Relaxed structures: amorphous Sb36As25Se25Te14

A learned potential made each cell by melting and quenching, and DFT then relaxed it at 0 K.

A cell of the glass, with its volume free (As25Sb35Se25Te14), relaxed in r2SCAN+rVV10:
99
Lattice="14.4271 0 0 0 14.4271 0 0 0 14.4271" pbc="T T T"
Sb 2.012 2.437 0.268
As 12.537 3.669 0.388
As 12.02 11.236 0.354
Se 4.353 14.032 0.481
As 0.371 4.598 0.645
As 0.003 10.682 0.628
As 7.704 11.721 0.605
As 9.779 8.127 0.725
Se 4.202 4.907 0.768
Se 0.426 0.484 0.861
Te 7.282 1.505 1.007
Sb 14.329 7.993 1.017
As 7.671 9.32 1.181
Te 11.208 0.007 1.321
Sb 9.268 3.453 1.349
Se 3.572 10.635 1.328
Sb 3.95 7.471 1.54
Sb 11.429 9.55 2.386
Sb 5.501 3.242 2.651
Te 7.77 5.55 2.655
Sb 3.321 13.005 2.653
Te 2.909 1.9 2.911
Sb 12.656 1.753 3.085
Se 1.109 8.058 3.382
Te 11.612 6.276 3.545
As 5.806 12.665 3.636
Sb 1.47 5.489 3.717
As 7.712 9.021 3.711
As 9.075 0.249 3.792
As 10.164 2.437 3.766
Te 9.443 10.945 3.913
Se 12.831 12.5 3.888
Sb 5.334 10.162 4.391
Te 5.08 6.8 4.639
As 7.011 1.364 4.65
Sb 13.434 4.426 4.895
Sb 9.373 5.447 5.048
Sb 14.274 10.825 5.26
As 4.778 4.297 5.355
Sb 12.76 0.094 5.515
Se 1.766 12.491 5.796
As 5.992 13.866 5.779
Te 3.831 0.94 6.037
As 10.123 14.419 6.077
As 10.061 2.47 6.332
Se 1.229 2.945 6.309
Se 8.558 7.562 6.343
As 12.916 7.966 6.443
Se 2.527 9.02 6.405
Sb 2.465 5.243 6.482
As 7.641 2.165 6.895
Se 6.701 4.419 6.859
Sb 10.538 9.275 6.879
Sb 6.335 9.936 7.097
As 12.541 5.637 7.157
Sb 4.441 7.727 7.594
Te 13.088 11.38 7.839
Sb 2.29 11.072 8.045
Se 4.846 11.803 8.175
Se 14.416 5.666 8.676
Te 8.568 12.494 8.814
Sb 4.127 1.127 9.005
Sb 0.381 3.009 8.992
Sb 13.348 8.739 9.01
Te 1.585 14.305 9.18
As 3.042 3.649 9.291
Se 10.393 3.909 9.301
Se 11.91 0.392 9.536
Te 10.586 8.377 9.593
Se 2.881 8.404 9.756
Sb 8.213 5.264 10.01
Sb 9.614 1.537 10.198
Sb 11.038 12.504 10.344
Se 6.894 3.001 10.437
Te 6.854 8.893 10.433
Sb 6.723 11.695 10.774
As 5.262 5.97 11.227
As 4.463 8.335 11.543
Se 4.696 0.392 11.73
Se 14.131 3.253 11.691
As 3.457 4.292 11.659
Se 2.746 11.665 11.868
Se 13.711 12.738 12.026
Sb 1.676 14.03 12.019
Sb 11.718 4.439 12.272
Se 9.034 6.121 12.356
Te 12.979 7.353 12.446
Sb 0.467 10.415 12.405
Se 9.81 13.403 12.546
Sb 5.447 2.675 12.618
Sb 0.878 5.586 12.573
Se 10.162 2.243 12.667
As 8.649 11.316 12.787
Sb 10.832 9.469 13.065
Sb 6.672 5.709 13.633
Sb 12.805 1.175 13.705
Se 2.162 7.848 13.954
Sb 5.089 11.711 13.96
As 5.927 8.252 14.204

A cell of the glass, with its volume free (As25Sb37Se25Te14), relaxed in r2SCAN+rVV10:
101
Lattice="14.4821 0 0 0 14.4821 0 0 0 14.4821" pbc="T T T"
Sb 2.006 2.446 0.175
Se 4.242 5.129 0.252
Sb 8.276 11.305 0.403
As 14.208 9.187 0.498
As 4.329 1.173 0.901
Se 6.755 13.292 1.107
Se 12.717 2.133 1.171
Sb 1.296 11.206 1.343
Sb 0.322 0.453 1.574
Se 0.798 5.892 1.815
Sb 4.799 11.744 1.882
Se 10.977 13.311 1.936
Sb 7.471 3.713 2.015
Sb 12.188 6.397 2.058
Se 6.725 8.931 2.058
As 3.127 13.873 2.11
Se 12.965 8.856 2.52
Se 8.787 1.508 2.594
Se 9.64 6.954 2.577
As 5.095 2.638 2.765
Sb 2.504 4.114 2.878
Sb 11.337 1.109 3.142
Sb 5.176 7.207 3.387
Te 2.732 8.843 3.52
Te 14.427 12.299 3.698
As 8.356 11.231 3.849
Sb 11.067 11.564 3.935
Te 1.103 2.045 4.177
Sb 6.054 0.768 4.387
Se 7.162 4.933 4.427
Se 12.918 5.635 4.423
Se 5.232 12.095 4.677
As 9.236 6.121 4.789
Sb 3.412 14.193 4.764
Sb 10.946 4.044 4.995
As 3.473 5.243 5.181
As 8.353 9.261 5.356
As 5.948 8.496 5.625
Sb 0.146 10.185 5.609
As 8.263 12.775 5.829
Sb 1.578 6.945 5.883
Sb 3.783 10.168 5.894
As 10.678 13.41 5.862
Te 11.981 9.25 6.23
As 5.888 2.325 6.549
Sb 2.496 3.344 7.018
Se 13.648 0.61 7.105
Se 8.209 2.219 7.092
As 8.475 10.752 7.321
Se 11.201 4.592 7.532
Sb 5.428 6.45 7.472
Te 0.257 4.899 7.667
As 3.208 7.93 7.808
Te 4.889 0.211 7.917
Sb 11.784 11.872 7.908
Sb 0.2 12.014 7.886
Sb 8.698 5.041 8.055
As 11.622 1.284 8.385
Sb 6.023 10.522 8.382
Sb 7.6 14.138 8.614
Se 9.172 7.739 8.667
As 0.707 1.382 8.834
As 0.773 9.605 8.899
Sb 13.014 8.095 9.148
Te 4.113 4.211 9.281
Sb 6.755 7.979 9.637
Se 11.212 13.764 9.699
As 13.249 2.635 9.811
Sb 2.156 6.23 10.079
As 11.742 10.257 10.113
As 7.042 1.585 10.344
Se 6.816 12.096 10.281
Se 3.157 12.79 10.431
As 9.486 2.061 10.713
Se 11.61 5.353 10.797
Sb 0.862 14.005 10.815
Sb 9.093 4.669 10.954
Sb 9.376 9.951 11.406
Se 3.968 7.533 11.584
Se 14.062 7.697 11.596
Sb 0.899 9.934 11.557
As 13.213 11.512 11.627
Te 2.386 1.792 11.813
As 6.675 0.073 12.278
Te 12.862 1.732 12.274
Se 1.394 4.821 12.343
Sb 5.314 5.375 12.342
Te 9.676 12.516 12.687
Sb 4.038 13.88 12.675
Sb 12.652 4.517 13.062
As 6.47 10.222 13.083
Sb 9.656 1.636 13.379
Te 7.502 6.748 13.486
Te 10.668 8.616 13.53
Se 4.364 11.259 13.535
Te 6.856 2.375 13.612
Se 0.387 12.921 14.041
Sb 2.117 6.616 14.13
Sb 12.3 10.918 14.105
Te 10.117 4.271 14.281
As 5.686 8.361 14.452

A cell of the glass, with its volume free (As25Sb35Se25Te14), relaxed in r2SCAN+rVV10:
99
Lattice="14.4358 0 0 0 14.4358 0 0 0 14.4358" pbc="T T T"
As 7.671 9.637 0.016
Te 3.877 10.491 0.028
Se 0.934 12.725 0.034
Se 5.488 1.784 0.315
As 8.317 6.244 0.329
As 6.213 7.632 0.274
As 14.264 9.355 0.487
Te 13.401 6.821 0.756
Te 3.905 4.984 0.969
As 12.237 10.608 1.214
Sb 13.496 14.115 1.479
Sb 11.691 3.361 1.813
As 7.635 13.412 1.827
Se 3.962 12.319 1.899
Sb 2.4 1.967 2.12
Sb 10.99 8.465 2.285
As 6.535 1.164 2.438
Sb 2.258 6.584 2.675
Sb 6.243 11.332 2.827
Sb 6.271 7.538 2.935
Se 11.293 1.101 3.03
Te 9.345 4.461 3.03
As 5.579 4.882 3.015
As 13.166 11.916 3.124
Sb 9.981 12.709 3.093
Sb 1.265 10.737 3.18
Se 3.882 8.554 3.259
As 4.366 0.472 3.429
Se 9.141 10.201 3.372
Se 0.829 0.302 3.453
Se 13.573 4.173 3.483
Te 13.917 8.797 4.271
As 3.72 5.447 4.623
As 2.594 3.273 4.651
Sb 9.001 2.269 4.784
Sb 13.448 2 5.027
Se 5.953 11.947 5.34
As 4.465 1.891 5.488
Se 2.246 11.577 5.455
Se 9.756 13.349 5.614
Sb 0.775 6.705 5.693
Se 7.256 4.015 5.895
As 11.377 7.934 5.854
Sb 9.438 5.917 6.196
Se 7.531 7.89 6.248
Sb 8.367 11.132 6.193
As 0.909 3.47 6.465
As 2.903 0.388 6.612
Se 11.249 10.218 6.72
Te 10.931 2.862 6.834
Se 13.816 13.933 6.88
As 4.169 8.84 7.088
Se 6.968 0.479 7.166
Sb 0.708 10.396 7.152
Te 12.879 6.536 7.406
Sb 5.417 6.447 7.494
As 1.921 8.077 7.696
Sb 11.525 0.032 8.082
As 2.198 2.175 8.14
Sb 4.86 13.651 8.142
Sb 6.42 2.778 8.18
Se 9.372 5.902 8.804
Sb 7.568 7.826 8.911
Te 7.459 11.503 8.945
Sb 12.385 9.878 9.027
Sb 0.581 0.291 9.174
Te 3.113 5.417 9.477
Te 2.1 11.386 9.477
Sb 8.945 3.091 9.61
Sb 4.428 9.671 9.64
Se 12.868 1.619 9.77
Se 11.891 12.257 9.899
Se 10.402 8.809 10.34
Te 4.714 0.895 10.408
Te 9.156 0.286 10.453
As 4.249 7.288 10.971
As 0.68 8.305 10.98
As 14.413 5.883 11.221
Sb 9.188 10.966 11.189
Se 7.189 4.001 11.488
Sb 3.441 3.994 11.997
Sb 1.597 1.721 12.082
Se 7.252 9.337 12.092
Sb 8.739 5.969 12.16
Sb 13.963 12.629 12.154
Sb 4.257 12.552 12.34
Sb 11.156 1.166 12.488
Sb 13.322 9.776 12.474
Sb 12.248 6.669 12.575
As 2.51 7.869 12.599
Sb 7.24 1.144 12.699
Se 10.829 4.515 12.858
As 1.56 5.596 13.108
Te 6.85 12.787 13.262
Se 11.691 13.17 13.416
Te 14.044 2.567 13.895
Sb 3.04 0.138 14.14
Se 9.297 1.382 14.364
As 9.748 8.244 14.356

A cell of the glass, with its volume free (As25Sb37Se25Te14), relaxed in r2SCAN+rVV10:
101
Lattice="14.5247 0 0 0 14.5247 0 0 0 14.5247" pbc="T T T"
Sb 5.101 6.931 0.095
Sb 12.525 7.246 0.181
Se 7.453 4.769 0.346
Te 13.659 12.896 0.457
Te 2.393 7.349 0.895
As 7.505 9.449 0.894
Se 13.869 5.184 1.044
Se 14.126 9.099 1.008
Sb 4.194 1.138 1.216
Te 3.95 11.002 1.229
Sb 12.02 10.745 1.292
As 0.387 1.297 1.428
Se 9.857 12.98 1.398
As 2.22 2.964 1.562
Sb 7.395 12.061 1.628
As 1.099 12.644 2.176
As 10.973 6.634 2.329
As 6.259 8.01 2.449
Sb 12.672 2.558 2.513
Se 7.949 1.007 2.613
Sb 6.08 2.773 2.847
Sb 1.712 5.586 3.132
As 9.799 8.671 3.125
Sb 3.784 8.914 3.09
As 3.443 14.33 3.441
As 0.956 0.196 3.591
As 0.513 10.694 3.636
Se 4.27 5.381 3.848
Se 11.711 0.471 3.869
Se 9.87 4.01 3.945
As 12.694 6.976 4.078
Sb 12.479 11.266 4.118
Se 13.941 3.561 4.528
Sb 8.029 7.201 4.555
Sb 9.513 1.569 4.73
Se 8.775 11.615 4.689
Sb 6.506 12.866 4.906
As 11.424 8.926 5.016
Te 4.786 1.488 5.139
Te 1.457 7.522 5.34
Sb 5.244 10.279 5.397
Sb 2.376 3.06 5.541
Sb 11.767 4.952 5.699
Te 1.435 11.952 5.773
Sb 4.078 6.757 6.157
Sb 7.884 9.511 6.357
Te 6.665 4.11 6.606
Se 9.899 6.692 6.949
Se 1.822 1.093 7.207
As 13.753 11.795 7.165
Sb 12.899 14.323 7.152
As 13.677 8.517 7.622
As 3.912 10.999 7.582
Te 6.596 13.734 7.599
Sb 10.077 13.52 7.684
Se 13.881 6.075 7.769
Se 10.304 2.767 7.908
Sb 2.879 4.789 7.858
Sb 8.773 4.848 8.392
As 3.113 8.79 8.379
Se 10.377 10.989 8.42
Sb 0.04 2.452 8.507
As 5.005 3.289 8.504
Te 6.672 7.66 8.613
Sb 6.311 11.193 8.844
As 0.862 9.095 9.346
As 11.91 8.496 9.434
Sb 0.729 11.801 9.436
Se 13.577 0.346 9.638
Sb 12.333 5.9 9.926
Se 9.847 14.236 10.181
As 8.728 8.137 10.266
Te 4.628 12.949 10.403
Sb 10.841 2.109 10.512
Sb 3.24 1.264 10.648
Se 1.431 3.164 10.624
Sb 8.922 10.863 10.585
Sb 5.795 4.654 10.745
Sb 4.343 8.986 10.781
Se 13.174 11.938 10.971
As 6.995 1.192 11.293
As 8.535 3.11 11.552
Te 3.581 6.35 11.563
Te 14.52 6.238 11.7
Sb 13.123 9.451 11.664
Se 2.266 9.989 12.142
Se 7.429 7.401 12.168
As 5.053 2.51 12.265
Se 1.828 14.452 12.433
Te 10.553 9.824 12.814
Sb 3.362 12.346 12.841
Se 10.851 4.968 13.108
Sb 14.244 3.897 13.264
Sb 9.987 13.671 13.334
Se 11.599 1.21 13.4
Te 6.762 12.441 13.391
As 7.585 0.439 13.572
Se 2.283 3.727 13.8
As 5.458 9.605 14.03
Sb 9.481 2.929 14.09
Sb 9.051 6.65 14.15

A cell of the glass, with its volume free (As25Sb35Se25Te14), relaxed in r2SCAN+rVV10:
99
Lattice="14.4922 0 0 0 14.4922 0 0 0 14.4922" pbc="T T T"
As 2.278 7.005 0.008
Sb 8.971 12.579 0.027
Sb 2.481 13.289 0.241
As 12.418 0.671 0.283
As 4.485 7.886 0.521
Sb 13.531 4.534 0.652
Sb 8.93 5.995 0.691
Se 3.101 10.789 0.795
As 5.385 5.61 0.951
Se 7.553 9.33 0.971
Te 9.365 3.249 1.357
Sb 13.185 12.225 1.356
Sb 14.454 1.69 1.766
Se 9.811 14.083 2.03
Te 13.986 9.649 2.258
Sb 3.364 4.549 2.391
Sb 1.565 6.819 2.585
Te 10.672 7.236 2.574
Te 4.685 0.824 2.761
Te 1.035 13.648 2.912
Sb 6.903 6.137 3.138
As 10.163 10.877 3.245
Sb 11.523 4.529 3.291
Sb 6.694 9.061 3.383
As 8.534 12.697 3.525
Se 12.528 1.709 3.63
Sb 1.984 10.757 3.847
Se 3.129 8.322 4.04
Sb 6.463 2.374 4.266
As 5.054 4.794 4.537
As 9.184 9.132 4.622
As 11.964 11.716 4.682
Te 13.821 5.664 4.805
Se 4.188 12.021 5.007
Sb 3.266 14.421 5.077
As 13.197 9.594 5.175
Se 9.883 3.99 5.291
Sb 14.184 2.148 5.607
Te 9.294 14.149 5.587
As 0.49 11.087 6.095
Se 6.923 7.575 6.334
Sb 10.374 6.209 6.577
Se 13.436 14.309 6.595
Te 5.598 1.201 6.694
Se 8.642 10.494 6.741
As 5.735 5.612 6.945
Sb 4.659 9.219 6.879
Sb 6.921 12.898 6.969
Sb 10.791 11.979 7.085
As 12.865 5.498 7.254
Sb 1.931 6.324 7.33
As 12.502 3.075 7.466
Te 3.024 3.634 7.609
Te 11.989 9.159 7.641
As 1.716 9.667 7.664
Se 2.29 13.962 8.215
As 4.277 7.018 8.331
Sb 9.035 1.365 8.816
Se 9.457 5.443 8.888
Sb 14.36 0.14 8.989
As 14.462 2.894 9.006
Te 5.372 10.927 8.99
Se 8.065 13.456 9.256
Sb 14.178 9.249 9.429
Sb 8.461 7.786 9.515
Sb 2.422 11.681 9.557
Sb 5.892 3.357 9.713
Se 11.315 1.002 9.95
As 1.413 6.383 9.965
Se 4.546 1.174 10.126
Se 14.044 11.689 10.117
Sb 13.201 6.012 10.234
As 2.388 4.134 10.253
Se 10.499 9.051 10.562
Se 8.045 2.486 10.979
As 13.112 3.447 11.096
As 4.452 4.781 11.528
Sb 11.33 13.294 11.509
Se 2.556 9.331 11.72
Sb 6.165 0.081 11.815
Se 7.673 6.864 11.812
Se 7.826 11.099 11.978
Se 4.167 12.795 12.214
Se 13.819 7.503 12.434
Sb 4.967 8.602 12.408
Sb 0.651 4.164 12.671
As 13.576 14.48 12.71
Sb 9.164 8.953 12.816
Se 9.574 0.092 12.966
Te 1.919 1.651 13.019
Se 10.682 6.183 13.136
As 3.899 3.391 13.556
As 0.17 12.425 13.583
Sb 5.761 11.09 13.742
Sb 11.412 3.013 13.806
Te 11.346 11.081 13.852
Te 5.997 1.952 14.001
Sb 1.192 9.373 13.955
As 12.54 7.005 14.399

A cell of the glass, with its volume free (As25Sb37Se25Te14), relaxed in r2SCAN+rVV10:
101
Lattice="14.5548 0 0 0 14.5548 0 0 0 14.5548" pbc="T T T"
Sb 13.106 2.902 0.213
Te 4.432 6.129 0.315
As 5.787 10.353 0.419
Sb 11.941 13.315 0.399
Se 13.575 8.605 0.846
Te 9.005 13.277 0.874
Se 7.913 9.399 1.037
As 10.775 2.776 1.521
Sb 10.004 6.237 1.649
Te 0.247 0.973 1.68
Sb 1.696 8.866 1.774
Sb 14.055 5.056 2.029
Te 5.359 12.34 2.171
Te 7.247 2.017 2.254
Sb 7.32 7.214 2.35
As 1.439 3.218 2.487
Sb 1.75 11.763 2.54
Se 4.328 8.627 2.781
Se 13.713 11.848 3.132
Te 11.057 8.336 3.246
Te 3.443 0.147 3.445
Sb 8.597 14.377 3.453
Sb 11.081 1.29 3.693
Se 4.961 4.323 3.847
Se 12.359 4.479 3.98
As 4.957 10.544 4.135
Sb 13.487 14.234 4.209
Sb 2.849 5.621 4.614
Te 8.664 11.159 4.563
As 1.521 3.253 4.896
Se 8.686 5.108 4.887
Sb 8.667 7.884 4.881
As 2.573 10.705 4.878
Se 14.45 7.841 4.96
Sb 5.676 0.697 5.128
As 11.28 11.212 5.079
Sb 12.224 6.621 5.584
Sb 2.027 0.633 5.931
Sb 6.357 4.839 6.014
Se 5.681 7.378 6.064
As 5.631 12.688 6.081
Sb 13.709 3.018 6.172
Se 11.62 13.301 6.174
Se 2.178 12.366 6.601
As 1.382 8.011 6.846
As 7.679 11.72 6.941
Te 8.588 1.452 6.972
Se 4.221 1.518 7.135
Te 11.26 9.571 7.156
Se 13.443 5.164 7.555
Sb 2.488 5.64 7.55
Sb 10.323 4.715 7.948
Sb 13.756 10.782 7.87
As 3.788 9.388 8.065
As 8.941 13.583 8.063
Se 0.837 2.333 8.18
As 4.697 7.08 8.317
Sb 4.563 12.939 8.491
As 11.795 0.842 8.845
Se 7.894 4.887 8.891
As 0.066 8.409 8.869
Sb 8.433 8.405 9.061
Sb 14.335 14.511 9.068
Sb 7.112 2.313 9.261
As 5.582 10.558 9.329
Te 10.9 6.994 9.591
Se 11.471 3.043 9.948
As 2.11 9.413 9.927
Te 7.011 13.783 9.892
Se 9.523 10.475 10.163
Te 13.13 11.916 10.342
Sb 3.124 1.338 10.514
Te 0.492 4.57 10.755
Sb 10.571 14.013 10.811
As 3.039 7.344 10.906
Sb 9.297 2.137 11.18
As 2.975 3.925 11.246
Se 7.118 7.811 11.298
As 4.666 11.124 11.563
Sb 0.561 0.801 11.703
Sb 9.406 5.514 12.115
Sb 1.613 12.722 12.152
Sb 0.888 6.861 12.411
Sb 8.53 9.72 12.492
As 4.723 0.64 12.638
Sb 4.495 8.687 12.762
Se 11.869 0.431 12.933
Sb 5.722 4.429 12.95
Se 11.877 5.088 13.005
As 6.681 11.658 12.97
Sb 13.413 9.981 13.249
As 2.287 3.177 13.47
Sb 10.878 7.437 13.724
Se 2.277 9.601 13.873
Se 11.094 11.105 13.896
Se 3.366 13.661 13.921
Se 0.016 12.194 14.166
As 4.501 2.462 14.309
Se 7.987 4.509 14.287
Sb 8.892 1.564 14.545
As 1.956 5.435 14.472
